Relaxed structures from a DFT study of CH3CH2O adsorbed on Ru(0001) precovered with 1.9 (Cp) per nm²

They can include metastable forms and reference structures, such as a clean host or a free molecule. Learned potentials proposed many of the starting structures, and made any amorphous part.

A slab (C15H15Ru100), relaxed in rev-vdW-DF2 with the first 50 atoms held:
130
Lattice="13.5531 0 0 -6.7765 11.7373 0 0 0 25" pbc="T T F"
Ru 0 1.565 6
Ru 2.711 1.565 6
Ru 5.421 1.565 6
Ru 8.132 1.565 6
Ru 10.842 1.565 6
Ru -1.355 3.912 6
Ru 1.355 3.912 6
Ru 4.066 3.912 6
Ru 6.777 3.912 6
Ru 9.487 3.912 6
Ru -2.711 6.26 6
Ru 0 6.26 6
Ru 2.711 6.26 6
Ru 5.421 6.26 6
Ru 8.132 6.26 6
Ru -4.066 8.607 6
Ru -1.355 8.607 6
Ru 1.355 8.607 6
Ru 4.066 8.607 6
Ru 6.776 8.607 6
Ru -5.421 10.955 6
Ru -2.711 10.955 6
Ru 0 10.955 6
Ru 2.711 10.955 6
Ru 5.421 10.955 6
Ru 1.355 0.782 8.138
Ru 4.066 0.782 8.138
Ru 6.777 0.782 8.138
Ru 9.487 0.782 8.138
Ru 12.198 0.782 8.138
Ru 0 3.13 8.138
Ru 2.711 3.13 8.138
Ru 5.421 3.13 8.138
Ru 8.132 3.13 8.138
Ru 10.843 3.13 8.138
Ru -1.355 5.477 8.138
Ru 1.355 5.477 8.138
Ru 4.066 5.477 8.138
Ru 6.777 5.477 8.138
Ru 9.487 5.477 8.138
Ru -2.711 7.825 8.138
Ru 0 7.825 8.138
Ru 2.711 7.825 8.138
Ru 5.421 7.825 8.138
Ru 8.132 7.825 8.138
Ru -4.066 10.172 8.138
Ru -1.355 10.172 8.138
Ru 1.355 10.172 8.138
Ru 4.066 10.172 8.138
Ru 6.777 10.172 8.138
Ru 0.002 1.558 10.271
Ru 2.718 1.561 10.278
Ru 5.42 1.569 10.266
Ru 8.122 1.571 10.269
Ru 10.847 1.568 10.261
Ru -1.362 3.91 10.279
Ru 1.357 3.909 10.289
Ru 4.066 3.92 10.264
Ru 6.775 3.917 10.283
Ru 9.479 3.917 10.275
Ru -2.717 6.264 10.264
Ru -0.007 6.263 10.256
Ru 2.715 6.263 10.258
Ru 5.423 6.261 10.267
Ru 8.131 6.262 10.279
Ru -4.068 8.608 10.278
Ru -1.358 8.607 10.289
Ru 1.355 8.602 10.281
Ru 4.071 8.61 10.288
Ru 6.78 8.609 10.279
Ru -2.71 10.948 10.271
Ru -5.423 10.956 10.253
Ru -0.001 10.954 10.264
Ru 2.712 10.96 10.274
Ru 5.426 10.955 10.27
Ru 1.358 0.766 12.323
Ru 0.035 3.12 12.318
Ru 2.697 3.131 12.318
Ru 8.125 3.187 12.323
Ru -1.385 5.49 12.322
Ru 1.355 5.481 12.348
Ru 4.1 5.492 12.322
Ru 6.78 5.503 12.338
Ru 9.487 5.508 12.338
Ru -2.74 7.837 12.337
Ru 5.458 7.834 12.337
Ru 8.136 7.819 12.342
Ru -4.097 10.156 12.332
Ru -1.385 10.151 12.326
Ru 1.356 10.176 12.32
Ru 4.105 10.156 12.316
Ru 6.802 10.162 12.335
Ru 4.048 0.767 12.382
Ru 6.778 0.792 12.359
Ru 9.5 0.766 12.361
Ru 12.217 0.776 12.428
Ru 5.421 3.142 12.432
Ru 10.859 3.145 12.372
Ru -0.014 7.841 12.412
Ru 2.737 7.843 12.416
C 9.826 2.139 14.443
C 5.153 0.366 14.466
C 11.425 0.419 14.539
C 9.975 0.692 14.481
C 6.403 1.127 14.471
C 4.034 1.27 14.519
C 12.123 1.67 14.545
C 4.58 2.638 14.541
C 6.012 2.553 14.532
C 11.136 2.763 14.497
C 1.427 5.948 14.471
C 0.224 6.788 14.481
C 2.572 6.871 14.494
C 0.609 8.178 14.514
C 2.089 8.227 14.519
H 8.917 2.658 14.755
H -0.744 6.427 14.837
H -1.688 11.057 14.779
H -0.423 1.8 14.941
H 4.028 3.486 14.95
H 3.558 6.579 14.862
H 5.06 11.23 14.941
H 9.256 0.046 14.989
H 7.264 0.759 15.036
H 3.068 1.01 14.953
H 6.653 3.328 14.955
H 11.299 3.719 14.998
H 1.453 5.003 15.021
H -0.004 8.95 14.981
H 2.649 9.048 14.97

A slab (C15H15Ru100), relaxed in rev-vdW-DF2 with the first 50 atoms held:
130
Lattice="13.5531 0 0 -6.7765 11.7373 0 0 0 25" pbc="T T F"
Ru 0 1.565 6
Ru 2.711 1.565 6
Ru 5.421 1.565 6
Ru 8.132 1.565 6
Ru 10.842 1.565 6
Ru -1.355 3.912 6
Ru 1.355 3.912 6
Ru 4.066 3.912 6
Ru 6.777 3.912 6
Ru 9.487 3.912 6
Ru -2.711 6.26 6
Ru 0 6.26 6
Ru 2.711 6.26 6
Ru 5.421 6.26 6
Ru 8.132 6.26 6
Ru -4.066 8.607 6
Ru -1.355 8.607 6
Ru 1.355 8.607 6
Ru 4.066 8.607 6
Ru 6.776 8.607 6
Ru -5.421 10.955 6
Ru -2.711 10.955 6
Ru 0 10.955 6
Ru 2.711 10.955 6
Ru 5.421 10.955 6
Ru 1.355 0.782 8.138
Ru 4.066 0.782 8.138
Ru 6.777 0.782 8.138
Ru 9.487 0.782 8.138
Ru 12.198 0.782 8.138
Ru 0 3.13 8.138
Ru 2.711 3.13 8.138
Ru 5.421 3.13 8.138
Ru 8.132 3.13 8.138
Ru 10.843 3.13 8.138
Ru -1.355 5.477 8.138
Ru 1.355 5.477 8.138
Ru 4.066 5.477 8.138
Ru 6.777 5.477 8.138
Ru 9.487 5.477 8.138
Ru -2.711 7.825 8.138
Ru 0 7.825 8.138
Ru 2.711 7.825 8.138
Ru 5.421 7.825 8.138
Ru 8.132 7.825 8.138
Ru -4.066 10.172 8.138
Ru -1.355 10.172 8.138
Ru 1.355 10.172 8.138
Ru 4.066 10.172 8.138
Ru 6.777 10.172 8.138
Ru 0.004 10.949 10.242
Ru -0.008 1.561 10.273
Ru 2.708 1.565 10.286
Ru 5.417 1.563 10.284
Ru 8.133 1.568 10.283
Ru 10.852 1.569 10.262
Ru -1.36 3.914 10.267
Ru 1.355 3.917 10.281
Ru 4.061 3.917 10.271
Ru 6.772 3.922 10.289
Ru 9.482 3.921 10.26
Ru -2.714 6.256 10.275
Ru -0.002 6.258 10.285
Ru 2.703 6.261 10.264
Ru 5.421 6.261 10.263
Ru 8.138 6.265 10.269
Ru -4.061 8.612 10.285
Ru -1.356 8.605 10.268
Ru 1.352 8.606 10.283
Ru 4.067 8.602 10.283
Ru 6.779 8.606 10.271
Ru -5.427 10.959 10.271
Ru -2.71 10.954 10.259
Ru 2.716 10.958 10.277
Ru 5.425 10.951 10.253
Ru 1.344 0.783 12.327
Ru 9.495 0.784 12.34
Ru 2.673 3.14 12.326
Ru 5.416 3.127 12.313
Ru 0.033 3.15 12.319
Ru 8.136 3.171 12.315
Ru -1.356 5.496 12.332
Ru 1.332 5.473 12.34
Ru 9.512 5.5 12.335
Ru -2.714 7.797 12.334
Ru 0.008 7.801 12.335
Ru 2.658 7.839 12.33
Ru 5.421 7.844 12.348
Ru 8.184 7.84 12.333
Ru 1.38 10.14 12.327
Ru -4.103 10.17 12.328
Ru 4.071 10.156 12.321
Ru 6.812 10.182 12.327
Ru 4.04 0.799 12.433
Ru 6.773 0.79 12.373
Ru 12.213 0.771 12.418
Ru 10.844 3.148 12.417
Ru 4.053 5.472 12.417
Ru 6.785 5.474 12.407
Ru -1.356 10.162 12.353
C -0.286 11.276 14.434
C 11.183 0.403 14.495
C 6.256 0.968 14.487
C 9.833 0.981 14.459
C 4.787 1.157 14.527
C 12.154 1.46 14.542
C 10.015 2.44 14.49
C 11.42 2.743 14.54
C 4.713 5.209 14.545
C 6.192 5.269 14.536
C 4.22 6.557 14.503
C 6.564 6.66 14.486
C 5.357 7.485 14.472
C -1.559 10.567 14.47
C -2.608 11.598 14.517
H 0.649 10.8 14.746
H 9.243 3.125 14.848
H 7.536 7.04 14.812
H 3.227 6.85 14.851
H 4.6 11.125 14.85
H -3.606 11.401 14.911
H 9.019 0.509 15.016
H -0.407 1.354 14.981
H 6.94 1.656 14.989
H 4.319 2.036 14.971
H -1.725 3.654 14.978
H 4.156 4.388 14.997
H 6.811 4.507 15.012
H 5.323 8.447 14.988
H -1.666 9.61 14.986

A slab (C15H15Ru100), relaxed in rev-vdW-DF2 with the first 50 atoms held:
130
Lattice="13.5531 0 0 -6.7765 11.7373 0 0 0 25" pbc="T T F"
Ru 0 1.565 6
Ru 2.711 1.565 6
Ru 5.421 1.565 6
Ru 8.132 1.565 6
Ru 10.842 1.565 6
Ru -1.355 3.912 6
Ru 1.355 3.912 6
Ru 4.066 3.912 6
Ru 6.777 3.912 6
Ru 9.487 3.912 6
Ru -2.711 6.26 6
Ru 0 6.26 6
Ru 2.711 6.26 6
Ru 5.421 6.26 6
Ru 8.132 6.26 6
Ru -4.066 8.607 6
Ru -1.355 8.607 6
Ru 1.355 8.607 6
Ru 4.066 8.607 6
Ru 6.776 8.607 6
Ru -5.421 10.955 6
Ru -2.711 10.955 6
Ru 0 10.955 6
Ru 2.711 10.955 6
Ru 5.421 10.955 6
Ru 1.355 0.782 8.138
Ru 4.066 0.782 8.138
Ru 6.777 0.782 8.138
Ru 9.487 0.782 8.138
Ru 12.198 0.782 8.138
Ru 0 3.13 8.138
Ru 2.711 3.13 8.138
Ru 5.421 3.13 8.138
Ru 8.132 3.13 8.138
Ru 10.843 3.13 8.138
Ru -1.355 5.477 8.138
Ru 1.355 5.477 8.138
Ru 4.066 5.477 8.138
Ru 6.777 5.477 8.138
Ru 9.487 5.477 8.138
Ru -2.711 7.825 8.138
Ru 0 7.825 8.138
Ru 2.711 7.825 8.138
Ru 5.421 7.825 8.138
Ru 8.132 7.825 8.138
Ru -4.066 10.172 8.138
Ru -1.355 10.172 8.138
Ru 1.355 10.172 8.138
Ru 4.066 10.172 8.138
Ru 6.777 10.172 8.138
Ru -5.421 10.956 10.248
Ru -0.006 1.564 10.268
Ru 2.709 1.572 10.266
Ru 5.427 1.567 10.259
Ru 8.129 1.559 10.274
Ru 10.841 1.566 10.292
Ru -1.357 3.918 10.271
Ru 1.347 3.918 10.281
Ru 4.058 3.917 10.271
Ru 6.768 3.911 10.263
Ru 9.485 3.921 10.288
Ru -2.711 6.256 10.258
Ru 0.008 6.266 10.264
Ru 2.71 6.263 10.282
Ru 5.413 6.26 10.272
Ru 8.125 6.261 10.273
Ru -4.071 8.602 10.27
Ru -1.35 8.603 10.283
Ru 1.356 8.607 10.286
Ru 4.064 8.61 10.277
Ru 6.77 8.609 10.288
Ru -2.708 10.958 10.27
Ru 0.003 10.955 10.27
Ru 2.708 10.956 10.269
Ru 5.42 10.953 10.269
Ru 1.343 0.792 12.345
Ru 4.069 0.765 12.342
Ru 9.475 0.783 12.33
Ru 8.153 3.128 12.316
Ru 10.821 3.107 12.319
Ru 0.018 3.151 12.324
Ru 2.675 3.176 12.33
Ru 1.382 5.467 12.339
Ru 4.057 5.509 12.338
Ru 6.751 5.484 12.325
Ru -2.716 7.841 12.34
Ru 0.05 7.84 12.339
Ru 2.708 7.821 12.345
Ru 5.418 7.788 12.335
Ru 8.089 7.805 12.326
Ru -4.056 10.168 12.319
Ru -1.336 10.155 12.318
Ru 1.369 10.157 12.337
Ru 4.031 10.166 12.329
Ru 6.784 0.777 12.435
Ru 12.17 0.786 12.433
Ru 5.431 3.146 12.375
Ru -1.345 5.467 12.409
Ru 9.479 5.469 12.409
Ru 6.777 10.152 12.391
C 4.399 2.25 14.436
C 5.887 0.436 14.533
C 0.899 0.667 14.459
C 4.457 0.794 14.466
C -0.515 1.085 14.513
C 5.737 2.791 14.509
C -1.972 5.269 14.541
C 10.101 5.267 14.543
C -1.54 6.639 14.49
C 9.669 6.638 14.494
C -2.713 7.515 14.47
C 6.303 10.465 14.513
C -5.889 10.939 14.455
C 5.429 11.654 14.535
C 6.662 1.642 14.555
H 3.511 2.823 14.729
H -0.554 6.977 14.818
H 8.681 6.973 14.821
H -5.035 10.336 14.782
H -0.822 2.051 14.918
H -0.537 11.22 14.93
H 4.42 11.632 14.95
H 3.702 0.2 14.985
H 1.661 1.223 15.011
H 7.668 1.709 14.97
H 5.96 3.746 14.986
H -1.382 4.479 15.005
H 9.516 4.469 15
H -2.709 8.484 14.975
H 6.015 9.516 14.969

A slab (C15H15Ru100), relaxed in rev-vdW-DF2 with the first 50 atoms held:
130
Lattice="13.5531 0 0 -6.7765 11.7373 0 0 0 25" pbc="T T F"
Ru 0 1.565 6
Ru 2.711 1.565 6
Ru 5.421 1.565 6
Ru 8.132 1.565 6
Ru 10.842 1.565 6
Ru -1.355 3.912 6
Ru 1.355 3.912 6
Ru 4.066 3.912 6
Ru 6.777 3.912 6
Ru 9.487 3.912 6
Ru -2.711 6.26 6
Ru 0 6.26 6
Ru 2.711 6.26 6
Ru 5.421 6.26 6
Ru 8.132 6.26 6
Ru -4.066 8.607 6
Ru -1.355 8.607 6
Ru 1.355 8.607 6
Ru 4.066 8.607 6
Ru 6.776 8.607 6
Ru -5.421 10.955 6
Ru -2.711 10.955 6
Ru 0 10.955 6
Ru 2.711 10.955 6
Ru 5.421 10.955 6
Ru 1.355 0.782 8.138
Ru 4.066 0.782 8.138
Ru 6.777 0.782 8.138
Ru 9.487 0.782 8.138
Ru 12.198 0.782 8.138
Ru 0 3.13 8.138
Ru 2.711 3.13 8.138
Ru 5.421 3.13 8.138
Ru 8.132 3.13 8.138
Ru 10.843 3.13 8.138
Ru -1.355 5.477 8.138
Ru 1.355 5.477 8.138
Ru 4.066 5.477 8.138
Ru 6.777 5.477 8.138
Ru 9.487 5.477 8.138
Ru -2.711 7.825 8.138
Ru 0 7.825 8.138
Ru 2.711 7.825 8.138
Ru 5.421 7.825 8.138
Ru 8.132 7.825 8.138
Ru -4.066 10.172 8.138
Ru -1.355 10.172 8.138
Ru 1.355 10.172 8.138
Ru 4.066 10.172 8.138
Ru 6.777 10.172 8.138
Ru 8.127 1.561 10.242
Ru -0.001 1.569 10.26
Ru 2.706 1.563 10.266
Ru 5.417 1.565 10.276
Ru 10.839 1.567 10.273
Ru -1.352 3.912 10.28
Ru 1.355 3.906 10.269
Ru 4.058 3.91 10.261
Ru 6.78 3.917 10.279
Ru 9.493 3.913 10.268
Ru -2.711 6.263 10.268
Ru 0.002 6.261 10.285
Ru 2.714 6.258 10.269
Ru 5.426 6.274 10.278
Ru 8.141 6.266 10.287
Ru -4.057 8.611 10.262
Ru -1.353 8.606 10.275
Ru 1.353 8.606 10.282
Ru 4.065 8.613 10.267
Ru 6.78 8.608 10.262
Ru -5.42 10.949 10.276
Ru 0 10.948 10.274
Ru -2.71 10.95 10.291
Ru 2.708 10.955 10.288
Ru 5.413 10.96 10.27
Ru 4.057 0.741 12.323
Ru 6.758 0.742 12.325
Ru 1.341 0.798 12.322
Ru 12.229 0.808 12.321
Ru 0.014 3.122 12.328
Ru 5.415 3.111 12.345
Ru 8.15 3.131 12.35
Ru -1.334 5.495 12.334
Ru 1.318 5.49 12.322
Ru 6.809 5.481 12.313
Ru 9.508 5.498 12.328
Ru -2.684 7.808 12.335
Ru 0.003 7.827 12.342
Ru 2.685 7.832 12.33
Ru 1.353 10.137 12.339
Ru -4.02 10.175 12.335
Ru -1.344 10.171 12.344
Ru 4.032 10.165 12.333
Ru 9.489 0.769 12.386
Ru 2.698 3.114 12.433
Ru 10.874 3.145 12.43
Ru 4.044 5.477 12.361
Ru 5.429 7.824 12.38
Ru 8.147 7.822 12.428
Ru 6.784 10.201 12.351
C 8.587 1.628 14.447
C 5.088 4.529 14.43
C 5.745 9.298 14.448
C 9.944 1.128 14.5
C 10.835 2.307 14.534
C 3.576 2.742 14.54
C 5.008 3.079 14.476
C 8.602 3.09 14.466
C 10.021 3.488 14.519
C 3.753 5.093 14.491
C 7.418 7.65 14.547
C 5.952 7.862 14.496
C 8.056 8.935 14.524
C 7.023 9.977 14.488
C 2.818 3.955 14.552
H 5.988 5.081 14.72
H 4.802 9.769 14.745
H 7.727 1.034 14.771
H 3.212 1.789 14.925
H 10.35 4.451 14.913
H -4.484 9.119 14.887
H 7.163 10.96 14.94
H 10.198 0.188 14.992
H 11.84 2.274 14.956
H 5.761 2.468 14.977
H 7.84 3.652 15.013
H 1.81 4.044 14.958
H 3.524 6.043 14.976
H 7.874 6.772 15.008
H 5.26 7.217 15.039

A slab (C17H20ORu100), relaxed in rev-vdW-DF2 with the first 50 atoms held:
138
Lattice="13.5531 0 0 -6.7765 11.7373 0 0 0 25" pbc="T T F"
Ru 0 1.565 6
Ru 2.711 1.565 6
Ru 5.421 1.565 6
Ru 8.132 1.565 6
Ru 10.842 1.565 6
Ru -1.355 3.912 6
Ru 1.355 3.912 6
Ru 4.066 3.912 6
Ru 6.777 3.912 6
Ru 9.487 3.912 6
Ru -2.711 6.26 6
Ru 0 6.26 6
Ru 2.711 6.26 6
Ru 5.421 6.26 6
Ru 8.132 6.26 6
Ru -4.066 8.607 6
Ru -1.355 8.607 6
Ru 1.355 8.607 6
Ru 4.066 8.607 6
Ru 6.776 8.607 6
Ru -5.421 10.955 6
Ru -2.711 10.955 6
Ru 0 10.955 6
Ru 2.711 10.955 6
Ru 5.421 10.955 6
Ru 1.355 0.782 8.138
Ru 4.066 0.782 8.138
Ru 6.777 0.782 8.138
Ru 9.487 0.782 8.138
Ru 12.198 0.782 8.138
Ru 0 3.13 8.138
Ru 2.711 3.13 8.138
Ru 5.421 3.13 8.138
Ru 8.132 3.13 8.138
Ru 10.843 3.13 8.138
Ru -1.355 5.477 8.138
Ru 1.355 5.477 8.138
Ru 4.066 5.477 8.138
Ru 6.777 5.477 8.138
Ru 9.487 5.477 8.138
Ru -2.711 7.825 8.138
Ru 0 7.825 8.138
Ru 2.711 7.825 8.138
Ru 5.421 7.825 8.138
Ru 8.132 7.825 8.138
Ru -4.066 10.172 8.138
Ru -1.355 10.172 8.138
Ru 1.355 10.172 8.138
Ru 4.066 10.172 8.138
Ru 6.777 10.172 8.138
Ru 6.781 8.601 10.242
Ru -0.003 1.571 10.284
Ru 2.704 1.573 10.26
Ru 5.415 1.554 10.282
Ru 8.127 1.567 10.278
Ru 10.843 1.571 10.273
Ru -1.355 3.913 10.261
Ru 1.359 3.915 10.267
Ru 4.053 3.908 10.264
Ru 6.782 3.91 10.271
Ru 9.479 3.915 10.261
Ru -2.712 6.255 10.283
Ru -0.003 6.252 10.28
Ru 2.712 6.263 10.298
Ru 5.42 6.264 10.267
Ru 8.129 6.259 10.294
Ru -4.061 8.616 10.283
Ru -1.352 8.605 10.255
Ru 1.351 8.612 10.273
Ru 4.066 8.606 10.266
Ru -0.002 10.947 10.274
Ru -5.423 10.959 10.274
Ru -2.704 10.955 10.261
Ru 2.709 10.952 10.283
Ru 5.417 10.954 10.275
Ru 1.352 0.818 12.319
Ru 6.819 0.79 12.319
Ru 9.45 0.788 12.323
Ru 12.203 0.776 12.312
Ru 2.689 3.129 12.329
Ru 8.145 3.093 12.329
Ru 5.421 3.159 12.331
Ru 1.396 5.481 12.33
Ru 9.442 5.492 12.335
Ru -2.708 7.81 12.319
Ru 0.03 7.834 12.325
Ru 2.672 7.826 12.328
Ru 8.164 7.793 12.329
Ru -4.058 10.165 12.349
Ru 1.346 10.168 12.331
Ru 4.076 0.798 12.381
Ru 0.013 3.127 12.438
Ru 10.83 3.118 12.393
Ru 4.07 5.442 12.352
Ru 6.78 5.444 12.355
Ru -1.345 5.492 12.355
Ru 5.414 7.835 12.368
Ru -1.339 10.155 12.439
Ru 4.039 10.19 12.434
Ru 6.769 10.176 12.35
O 5.435 4.65 13.905
C 6.372 8.743 14.438
C -3.72 11.608 14.444
C 4.398 0.414 14.503
C 11.354 2.964 14.527
C -0.163 4.152 14.532
C -2.496 4.374 14.473
C -1.252 5.136 14.484
C 5.03 8.204 14.483
C 4.106 9.354 14.529
C -2.234 9.796 14.534
C -3.664 10.154 14.477
C 6.318 10.201 14.467
C 4.885 10.56 14.515
C -1.456 11 14.55
C -0.726 2.832 14.557
H 2.173 0.446 14.742
H 7.252 8.171 14.75
H 10.097 4.801 14.775
H 0.834 4.397 14.901
H -1.884 8.843 14.934
H 3.102 9.284 14.947
H 4.529 11.507 14.925
H 4.625 1.362 14.994
H -0.223 1.972 15
H 10.686 2.239 14.994
H -1.174 6.1 14.992
H 4.789 7.252 14.956
H -4.418 9.557 14.992
H 7.068 10.785 15.006
H -0.451 11.07 14.967
H 6.82 2.782 15.282
C 5.456 4.464 15.324
H 7.606 4.366 15.498
H 4.556 3.882 15.596
C 6.725 3.765 15.771
H 5.373 5.457 15.802
H 6.716 3.622 16.862

A slab (C17H20ORu100), relaxed in rev-vdW-DF2 with the first 50 atoms held:
138
Lattice="13.5531 0 0 -6.7765 11.7373 0 0 0 25" pbc="T T F"
Ru 0 1.565 6
Ru 2.711 1.565 6
Ru 5.421 1.565 6
Ru 8.132 1.565 6
Ru 10.842 1.565 6
Ru -1.355 3.912 6
Ru 1.355 3.912 6
Ru 4.066 3.912 6
Ru 6.777 3.912 6
Ru 9.487 3.912 6
Ru -2.711 6.26 6
Ru 0 6.26 6
Ru 2.711 6.26 6
Ru 5.421 6.26 6
Ru 8.132 6.26 6
Ru -4.066 8.607 6
Ru -1.355 8.607 6
Ru 1.355 8.607 6
Ru 4.066 8.607 6
Ru 6.776 8.607 6
Ru -5.421 10.955 6
Ru -2.711 10.955 6
Ru 0 10.955 6
Ru 2.711 10.955 6
Ru 5.421 10.955 6
Ru 1.355 0.782 8.138
Ru 4.066 0.782 8.138
Ru 6.777 0.782 8.138
Ru 9.487 0.782 8.138
Ru 12.198 0.782 8.138
Ru 0 3.13 8.138
Ru 2.711 3.13 8.138
Ru 5.421 3.13 8.138
Ru 8.132 3.13 8.138
Ru 10.843 3.13 8.138
Ru -1.355 5.477 8.138
Ru 1.355 5.477 8.138
Ru 4.066 5.477 8.138
Ru 6.777 5.477 8.138
Ru 9.487 5.477 8.138
Ru -2.711 7.825 8.138
Ru 0 7.825 8.138
Ru 2.711 7.825 8.138
Ru 5.421 7.825 8.138
Ru 8.132 7.825 8.138
Ru -4.066 10.172 8.138
Ru -1.355 10.172 8.138
Ru 1.355 10.172 8.138
Ru 4.066 10.172 8.138
Ru 6.777 10.172 8.138
Ru 0.001 1.563 10.27
Ru 2.7 1.571 10.283
Ru 5.415 1.562 10.264
Ru 8.132 1.565 10.274
Ru 10.846 1.57 10.288
Ru -1.354 3.91 10.257
Ru 1.357 3.91 10.262
Ru 4.06 3.917 10.264
Ru 6.779 3.911 10.252
Ru 9.484 3.918 10.265
Ru -2.717 6.26 10.274
Ru -0.006 6.254 10.289
Ru 2.713 6.261 10.293
Ru 5.423 6.253 10.293
Ru 8.123 6.261 10.292
Ru -4.071 8.617 10.273
Ru -1.358 8.616 10.261
Ru 1.361 8.613 10.272
Ru 4.053 8.606 10.252
Ru 6.784 8.606 10.26
Ru 0 10.946 10.261
Ru -5.421 10.955 10.29
Ru -2.716 10.955 10.274
Ru 2.707 10.956 10.285
Ru 5.424 10.963 10.276
Ru 1.376 0.774 12.336
Ru 4.011 0.79 12.33
Ru 6.793 0.784 12.346
Ru 9.509 0.788 12.317
Ru 12.206 0.781 12.323
Ru 2.703 3.095 12.33
Ru 5.41 3.128 12.337
Ru 8.143 3.119 12.325
Ru 1.373 5.498 12.321
Ru 9.474 5.51 12.33
Ru -2.735 7.845 12.323
Ru 0.02 7.809 12.315
Ru 2.669 7.811 12.328
Ru 8.197 7.826 12.332
Ru 5.414 7.865 12.316
Ru -4.092 10.162 12.341
Ru 4.098 10.163 12.345
Ru 0.013 3.125 12.437
Ru 10.839 3.119 12.377
Ru -1.35 5.494 12.354
Ru 4.05 5.491 12.432
Ru 6.797 5.482 12.413
Ru -1.365 10.148 12.37
Ru 1.357 10.17 12.434
Ru 6.773 10.163 12.361
O 5.422 9.396 13.896
C -1.085 11.535 14.433
C 7.007 0.419 14.472
C 11.319 3.08 14.507
C 5.39 3.543 14.453
C -0.112 4.115 14.531
C 6.6 4.377 14.473
C -2.421 4.516 14.452
C 4.254 4.477 14.498
C -1.13 5.18 14.484
C 4.747 5.824 14.54
C 6.224 5.765 14.53
C -0.944 10.095 14.505
C 1.212 11.056 14.538
C -0.776 2.844 14.551
C 0.501 9.812 14.555
H 4.769 0.316 14.72
H 10.203 5.015 14.749
H 7.569 4.001 14.817
H 3.272 4.176 14.87
H 0.887 4.282 14.936
H 2.215 11.186 14.946
H 7.185 1.368 14.983
H -0.338 1.941 14.977
H 10.608 2.418 15.006
H 5.348 2.603 15.008
H -0.986 6.145 14.976
H 6.85 6.54 14.975
H 4.192 6.657 14.973
H 0.907 8.882 14.955
H -1.687 9.457 14.984
C 5.398 9.444 15.325
H 4.749 11.503 15.411
H 6.52 11.278 15.498
H 6.222 8.809 15.698
H 4.439 9.007 15.66
C 5.551 10.868 15.822
H 5.5 10.899 16.922

A slab (C17H20ORu100), relaxed in rev-vdW-DF2 with the first 50 atoms held:
138
Lattice="13.5531 0 0 -6.7765 11.7373 0 0 0 25" pbc="T T F"
Ru 0 1.565 6
Ru 2.711 1.565 6
Ru 5.421 1.565 6
Ru 8.132 1.565 6
Ru 10.842 1.565 6
Ru -1.355 3.912 6
Ru 1.355 3.912 6
Ru 4.066 3.912 6
Ru 6.777 3.912 6
Ru 9.487 3.912 6
Ru -2.711 6.26 6
Ru 0 6.26 6
Ru 2.711 6.26 6
Ru 5.421 6.26 6
Ru 8.132 6.26 6
Ru -4.066 8.607 6
Ru -1.355 8.607 6
Ru 1.355 8.607 6
Ru 4.066 8.607 6
Ru 6.776 8.607 6
Ru -5.421 10.955 6
Ru -2.711 10.955 6
Ru 0 10.955 6
Ru 2.711 10.955 6
Ru 5.421 10.955 6
Ru 1.355 0.782 8.138
Ru 4.066 0.782 8.138
Ru 6.777 0.782 8.138
Ru 9.487 0.782 8.138
Ru 12.198 0.782 8.138
Ru 0 3.13 8.138
Ru 2.711 3.13 8.138
Ru 5.421 3.13 8.138
Ru 8.132 3.13 8.138
Ru 10.843 3.13 8.138
Ru -1.355 5.477 8.138
Ru 1.355 5.477 8.138
Ru 4.066 5.477 8.138
Ru 6.777 5.477 8.138
Ru 9.487 5.477 8.138
Ru -2.711 7.825 8.138
Ru 0 7.825 8.138
Ru 2.711 7.825 8.138
Ru 5.421 7.825 8.138
Ru 8.132 7.825 8.138
Ru -4.066 10.172 8.138
Ru -1.355 10.172 8.138
Ru 1.355 10.172 8.138
Ru 4.066 10.172 8.138
Ru 6.777 10.172 8.138
Ru 6.778 3.911 10.249
Ru -0.002 1.562 10.277
Ru 2.702 1.564 10.281
Ru 5.416 1.561 10.264
Ru 8.129 1.561 10.279
Ru 10.843 1.564 10.286
Ru -1.354 3.914 10.266
Ru 1.35 3.913 10.26
Ru 4.06 3.917 10.265
Ru 9.489 3.914 10.274
Ru -2.712 6.261 10.283
Ru -0.006 6.259 10.264
Ru 2.718 6.258 10.287
Ru 5.428 6.253 10.292
Ru 8.126 6.257 10.284
Ru -4.073 8.616 10.271
Ru -1.359 8.617 10.266
Ru 1.359 8.611 10.271
Ru 4.053 8.607 10.259
Ru 6.782 8.605 10.256
Ru 0 10.948 10.262
Ru -5.421 10.954 10.286
Ru -2.716 10.956 10.273
Ru 2.705 10.956 10.28
Ru 5.42 10.964 10.268
Ru 1.369 0.757 12.332
Ru 4.006 0.786 12.329
Ru 6.791 0.785 12.343
Ru 9.523 0.795 12.323
Ru 12.186 0.795 12.329
Ru 2.707 3.095 12.318
Ru 5.413 3.132 12.339
Ru 8.168 3.132 12.326
Ru 10.816 3.122 12.327
Ru 9.486 5.496 12.324
Ru -2.75 7.841 12.32
Ru 0.011 7.818 12.306
Ru 2.681 7.829 12.319
Ru 8.19 7.825 12.328
Ru 5.417 7.865 12.316
Ru -4.093 10.163 12.342
Ru 4.097 10.162 12.347
Ru -0.005 3.101 12.431
Ru -1.391 5.491 12.417
Ru 1.336 5.488 12.351
Ru 4.063 5.495 12.419
Ru 6.8 5.484 12.415
Ru -1.366 10.152 12.377
Ru 1.355 10.167 12.434
Ru 6.768 10.164 12.355
O 5.431 9.409 13.896
C -1.093 11.499 14.442
C 6.983 0.422 14.466
C -0.716 3.472 14.531
C 5.412 3.564 14.455
C 0.688 3.766 14.504
C 6.618 4.401 14.483
C 4.274 4.493 14.486
C -1.447 4.755 14.521
C 0.883 5.229 14.462
C -0.472 5.812 14.483
C 4.76 5.843 14.527
C 6.238 5.787 14.529
C -0.91 10.066 14.514
C 1.217 11.087 14.53
C 0.544 9.822 14.558
H 4.751 0.256 14.734
H 7.589 4.031 14.822
H 1.44 3.074 14.888
H 3.298 4.192 14.865
H -0.67 6.82 14.853
H 2.221 11.251 14.926
H 7.141 1.373 14.978
H -1.134 2.563 14.967
H 5.365 2.622 15.008
H -2.442 4.867 14.951
H 1.683 5.702 15.041
H 6.861 6.567 14.97
H 4.202 6.674 14.963
H 0.981 8.914 14.975
H -1.636 9.407 14.994
C 5.429 9.486 15.324
H 6.5 11.357 15.443
H 4.724 11.529 15.394
H 6.275 8.878 15.694
H 4.487 9.03 15.682
C 5.552 10.921 15.796
H 5.525 10.965 16.895
